Relaxed crystal structures

Ca3MgSe4 (P4/mmm), relaxed in r2SCAN+rVV10:
{"group": "P4/mmm", "cell": {"a": 4.118, "c": 11.569}, "sites": [["Ca", "1a", 0, 0, 0], ["Ca", "2h", 0.5, 0.5, 0.2546], ["Mg", "1b", 0, 0, 0.5], ["Se", "1c", 0.5, 0.5, 0], ["Se", "1d", 0.5, 0.5, 0.5], ["Se", "2g", 0, 0, 0.2596]]}

Mg2CdZnSe4 (I-42m), relaxed in r2SCAN+rVV10:
{"group": "I-42m", "cell": {"a": 5.918, "c": 11.706}, "sites": [["Mg", "4d", 0, 0.5, 0.25], ["Cd", "2a", 0, 0, 0], ["Zn", "2b", 0, 0, 0.5], ["Se", "8i", 0.2359, 0.2359, 0.3755]]}
